Relaxed structures from a DFT study of S on Mo's site at the coherent twin boundary on (112) in Mo (Im-3m)

They can include metastable forms and reference structures, such as a clean host or a free molecule. Learned potentials proposed many of the starting structures, and made any amorphous part.

A guest at one site (Mo167S), relaxed in r2SCAN with the slip held:
168
Lattice="0 -8.9119 0 8.1861 4.4559 0 0 0 36.1514" pbc="T T T"
S 0.8 -6.667 1.077
Mo 3.641 -6.684 1.24
Mo 0.915 -2.228 1.242
Mo 3.64 -2.228 1.231
Mo 6.395 -2.228 1.231
Mo 6.345 2.227 1.24
Mo 0 -8.911 2.513
Mo 0.001 -4.459 2.512
Mo 2.747 -4.455 2.538
Mo 5.469 -4.45 2.524
Mo 2.745 -0.001 2.536
Mo 5.469 -0.006 2.524
Mo 1.826 -6.684 3.814
Mo 1.828 -2.228 3.81
Mo 4.537 -2.228 3.793
Mo 7.281 -2.229 3.835
Mo 4.559 2.228 3.808
Mo 7.287 2.229 3.793
Mo 0.918 -4.453 5.081
Mo 3.652 -4.452 5.092
Mo 6.377 -4.456 5.091
Mo 0.918 -0.003 5.081
Mo 3.651 -0.004 5.091
Mo 6.378 -0.001 5.091
Mo 2.719 -6.684 6.355
Mo 2.727 -2.228 6.376
Mo 5.462 -2.228 6.36
Mo 8.18 -2.228 6.383
Mo 5.459 2.228 6.362
Mo 8.183 2.228 6.367
Mo 1.826 -4.459 7.623
Mo 4.552 -4.459 7.625
Mo 7.284 -4.457 7.631
Mo 1.826 0.002 7.622
Mo 4.552 0.003 7.624
Mo 7.284 0.001 7.631
Mo 0.904 -6.684 8.982
Mo 3.632 -6.684 8.986
Mo 0.898 -2.228 8.986
Mo 3.628 -2.228 8.98
Mo 6.356 -2.228 8.982
Mo 6.355 2.228 8.987
Mo 1.823 -4.454 10.34
Mo 4.553 -4.455 10.343
Mo 7.28 -4.456 10.343
Mo 1.823 -0.002 10.34
Mo 4.553 -0.001 10.343
Mo 7.28 0 10.343
Mo 2.722 -6.684 11.593
Mo 2.723 -2.228 11.595
Mo 5.45 -2.228 11.596
Mo 8.18 -2.228 11.596
Mo 5.451 2.228 11.596
Mo 8.18 2.228 11.597
Mo 0.92 -4.456 12.883
Mo 3.648 -4.456 12.883
Mo 6.377 -4.456 12.884
Mo 0.92 0 12.883
Mo 3.648 0 12.883
Mo 6.377 0 12.884
Mo 1.824 -6.684 14.163
Mo 1.824 -2.228 14.163
Mo 4.552 -2.228 14.163
Mo 7.281 -2.228 14.163
Mo 4.552 2.228 14.163
Mo 7.281 2.228 14.162
Mo -0.001 -4.456 15.455
Mo 2.728 -4.456 15.455
Mo 5.456 -4.456 15.455
Mo -0.001 0 15.455
Mo 2.728 0 15.455
Mo 5.456 0 15.455
Mo 0.909 -6.684 16.742
Mo 3.638 -6.684 16.742
Mo 0.908 -2.228 16.742
Mo 3.637 -2.228 16.742
Mo 6.366 -2.228 16.742
Mo 6.367 2.228 16.742
Mo 1.819 -4.456 18.027
Mo 4.548 -4.456 18.027
Mo 7.277 -4.456 18.027
Mo 1.819 0 18.027
Mo 4.548 0 18.027
Mo 7.277 0 18.027
Mo 0.001 -6.684 19.312
Mo 2.73 -6.684 19.312
Mo 0.001 -2.228 19.313
Mo 2.73 -2.228 19.312
Mo 5.459 -2.228 19.312
Mo 5.459 2.228 19.312
Mo 0.911 -4.456 20.6
Mo 3.64 -4.456 20.599
Mo 6.368 -4.456 20.599
Mo 0.911 0 20.6
Mo 3.64 0 20.599
Mo 6.368 0 20.6
Mo 1.815 -6.684 21.891
Mo 1.814 -2.228 21.891
Mo 4.543 -2.228 21.891
Mo 7.272 -2.228 21.891
Mo 4.543 2.228 21.891
Mo 7.272 2.228 21.891
Mo 2.719 -4.456 23.171
Mo 5.448 -4.456 23.17
Mo 8.176 -4.456 23.171
Mo 2.719 0 23.171
Mo 5.448 0 23.17
Mo 8.176 0 23.171
Mo 0.915 -6.684 24.459
Mo 3.644 -6.684 24.459
Mo 0.915 -2.228 24.46
Mo 3.644 -2.228 24.459
Mo 6.372 -2.228 24.459
Mo 6.373 2.228 24.459
Mo 1.815 -4.455 25.714
Mo 4.542 -4.455 25.713
Mo 7.271 -4.457 25.713
Mo 1.815 0 25.713
Mo 4.542 0 25.713
Mo 7.271 0.001 25.713
Mo 0.009 -6.684 27.068
Mo 2.738 -6.684 27.069
Mo 0.009 -2.228 27.071
Mo 2.74 -2.228 27.07
Mo 5.468 -2.228 27.072
Mo 5.466 2.228 27.07
Mo 1.812 -4.456 28.428
Mo 4.542 -4.458 28.426
Mo 7.271 -4.456 28.428
Mo 1.812 0 28.428
Mo 4.542 0.002 28.426
Mo 7.271 0 28.428
Mo 0.914 -6.684 29.684
Mo 3.641 -6.684 29.685
Mo 0.916 -2.228 29.685
Mo 3.644 -2.228 29.682
Mo 6.37 -2.228 29.68
Mo 6.37 2.228 29.684
Mo 2.72 -4.457 30.969
Mo 5.449 -4.456 30.973
Mo 8.177 -4.455 30.97
Mo 2.72 0 30.969
Mo 5.449 0 30.973
Mo 8.177 -0.001 30.97
Mo 1.81 -6.684 32.246
Mo 7.272 -2.228 32.248
Mo 7.276 2.228 32.247
Mo 1.818 -2.228 32.254
Mo 4.539 -2.228 32.257
Mo 4.542 2.228 32.262
Mo 0.916 -4.454 33.546
Mo 3.642 -4.454 33.537
Mo 6.371 -4.455 33.535
Mo 0.916 -0.002 33.546
Mo 3.642 -0.002 33.536
Mo 6.37 -0.001 33.535
Mo 0.002 -6.684 34.832
Mo 2.761 -6.685 34.809
Mo 0.003 -2.228 34.824
Mo 2.725 -2.227 34.837
Mo 5.456 -2.228 34.83
Mo 5.478 2.228 34.829
Mo 1.813 -4.474 36.116
Mo 4.539 -4.452 36.109
Mo 7.259 -4.483 36.102
Mo 1.813 0.017 36.115
Mo 4.539 -0.004 36.109
Mo 7.258 0.027 36.101

A guest at one site (Mo167S), relaxed in r2SCAN with the slip held:
168
Lattice="0 -8.9119 0 8.1861 4.4559 0 0 0 36.1514" pbc="T T T"
Mo 0.903 -6.673 1.229
Mo 3.64 -6.66 1.23
Mo 0.911 -2.218 1.213
Mo 3.66 -2.245 1.241
Mo 6.372 -2.224 1.223
Mo 6.371 2.229 1.225
Mo 5.433 -4.454 2.503
Mo 2.726 -4.449 2.513
Mo 8.16 -4.442 2.526
Mo 2.714 0.001 2.49
Mo 5.451 0.005 2.503
Mo 8.184 -0.007 2.497
Mo 1.815 -6.68 3.792
Mo 1.81 -2.225 3.79
Mo 4.548 -2.224 3.804
Mo 7.269 -2.222 3.805
Mo 4.544 2.23 3.8
Mo 7.275 2.23 3.799
Mo 0.91 -4.453 5.072
Mo 3.638 -4.452 5.078
Mo 6.375 -4.455 5.065
Mo 0.916 0.004 5.079
Mo 3.639 0.003 5.064
Mo 6.373 0.005 5.067
Mo 2.716 -6.682 6.36
Mo 2.716 -2.224 6.361
Mo 5.44 -2.225 6.362
Mo 8.173 -2.226 6.365
Mo 5.442 2.23 6.359
Mo 8.173 2.231 6.366
Mo 1.814 -4.454 7.618
Mo 4.548 -4.454 7.617
Mo 7.275 -4.454 7.616
Mo 1.823 0.002 7.611
Mo 4.546 0.002 7.622
Mo 7.27 0.002 7.62
Mo 0.899 -6.684 8.975
Mo 3.627 -6.683 8.977
Mo 0.898 -2.226 8.975
Mo 3.626 -2.227 8.976
Mo 6.357 -2.227 8.977
Mo 6.357 2.229 8.977
Mo 1.83 -4.455 10.335
Mo 4.557 -4.455 10.333
Mo 7.285 -4.455 10.334
Mo 1.828 0.001 10.333
Mo 4.559 0.001 10.333
Mo 7.289 0.001 10.334
Mo 2.727 -6.684 11.587
Mo 2.727 -2.226 11.587
Mo 5.455 -2.227 11.588
Mo 8.183 -2.227 11.587
Mo 5.455 2.228 11.588
Mo 8.183 2.228 11.587
Mo 0.922 -4.456 12.876
Mo 3.651 -4.455 12.876
Mo 6.38 -4.456 12.875
Mo 0.922 0 12.875
Mo 3.651 0 12.876
Mo 6.38 0.001 12.876
Mo 1.826 -6.684 14.155
Mo 1.826 -2.228 14.155
Mo 4.555 -2.228 14.155
Mo 7.283 -2.228 14.156
Mo 4.555 2.228 14.155
Mo 7.283 2.228 14.156
Mo 0 -4.456 15.447
Mo 2.729 -4.456 15.447
Mo 5.457 -4.456 15.447
Mo 0 0 15.447
Mo 2.729 0 15.447
Mo 5.458 0 15.447
Mo 0.909 -6.684 16.735
Mo 3.638 -6.684 16.735
Mo 0.91 -2.228 16.735
Mo 3.638 -2.228 16.735
Mo 6.367 -2.228 16.735
Mo 6.367 2.228 16.735
Mo 1.819 -4.456 18.02
Mo 4.548 -4.456 18.02
Mo 7.276 -4.456 18.02
Mo 1.819 0 18.02
Mo 4.548 0 18.02
Mo 7.277 0 18.02
Mo 0 -6.684 19.305
Mo 2.729 -6.684 19.305
Mo 0 -2.228 19.305
Mo 2.729 -2.228 19.305
Mo 5.457 -2.228 19.305
Mo 5.457 2.228 19.305
Mo 0.91 -4.456 20.593
Mo 3.638 -4.456 20.593
Mo 6.367 -4.456 20.593
Mo 0.909 0 20.593
Mo 3.638 0 20.593
Mo 6.367 0 20.593
Mo 1.812 -6.684 21.885
Mo 1.812 -2.228 21.885
Mo 4.541 -2.228 21.884
Mo 7.27 -2.228 21.884
Mo 4.541 2.228 21.884
Mo 7.27 2.227 21.884
Mo 2.716 -4.456 23.164
Mo 5.445 -4.456 23.164
Mo 8.174 -4.456 23.164
Mo 2.716 -0.001 23.165
Mo 5.445 0 23.165
Mo 8.173 0 23.164
Mo 0.911 -6.685 24.453
Mo 3.641 -6.684 24.453
Mo 0.911 -2.228 24.453
Mo 3.641 -2.229 24.452
Mo 6.369 -2.229 24.452
Mo 6.369 2.228 24.452
Mo 1.808 -4.457 25.705
Mo 4.535 -4.457 25.706
Mo 7.266 -4.456 25.707
Mo 1.81 0 25.707
Mo 4.54 -0.001 25.706
Mo 7.268 -0.001 25.708
Mo 0.011 -6.685 27.063
Mo 2.739 -6.686 27.065
Mo 0.012 -2.229 27.064
Mo 2.739 -2.227 27.064
Mo 5.468 -2.229 27.063
Mo 5.467 2.227 27.063
Mo 1.823 -4.456 28.422
Mo 4.552 -4.456 28.42
Mo 7.277 -4.456 28.418
Mo 1.813 0 28.429
Mo 4.549 0 28.423
Mo 7.275 0 28.423
Mo 0.92 -6.684 29.68
Mo 3.65 -6.684 29.674
Mo 0.921 -2.227 29.679
Mo 3.649 -2.227 29.674
Mo 6.381 -2.229 29.681
Mo 6.383 2.229 29.678
Mo 2.727 -4.456 30.967
Mo 5.451 -4.453 30.973
Mo 2.722 0.001 30.958
Mo 5.448 -0.002 30.975
Mo 8.184 0.001 30.962
Mo 8.185 4.456 30.979
Mo 1.82 -6.682 32.249
Mo 1.825 -2.229 32.249
Mo 4.548 -2.229 32.239
Mo 7.279 -2.228 32.242
Mo 4.553 2.231 32.234
Mo 7.274 2.229 32.237
Mo 0.912 -4.452 33.528
Mo 3.64 -4.467 33.541
Mo 6.372 -4.453 33.535
Mo 0.925 -0.004 33.548
Mo 3.657 0.012 33.505
Mo 6.39 -0.001 33.541
Mo 2.734 -6.677 34.815
Mo 2.729 -2.225 34.823
Mo 5.452 -2.225 34.812
Mo 8.181 -2.217 34.814
Mo 5.449 2.226 34.816
Mo 8.16 2.219 34.8
Mo 1.816 -4.453 36.095
Mo 4.565 -4.452 36.091
Mo 7.286 -4.456 36.097
S 1.889 -0.161 36.108
Mo 4.522 0 36.094
Mo 7.267 0.004 36.1
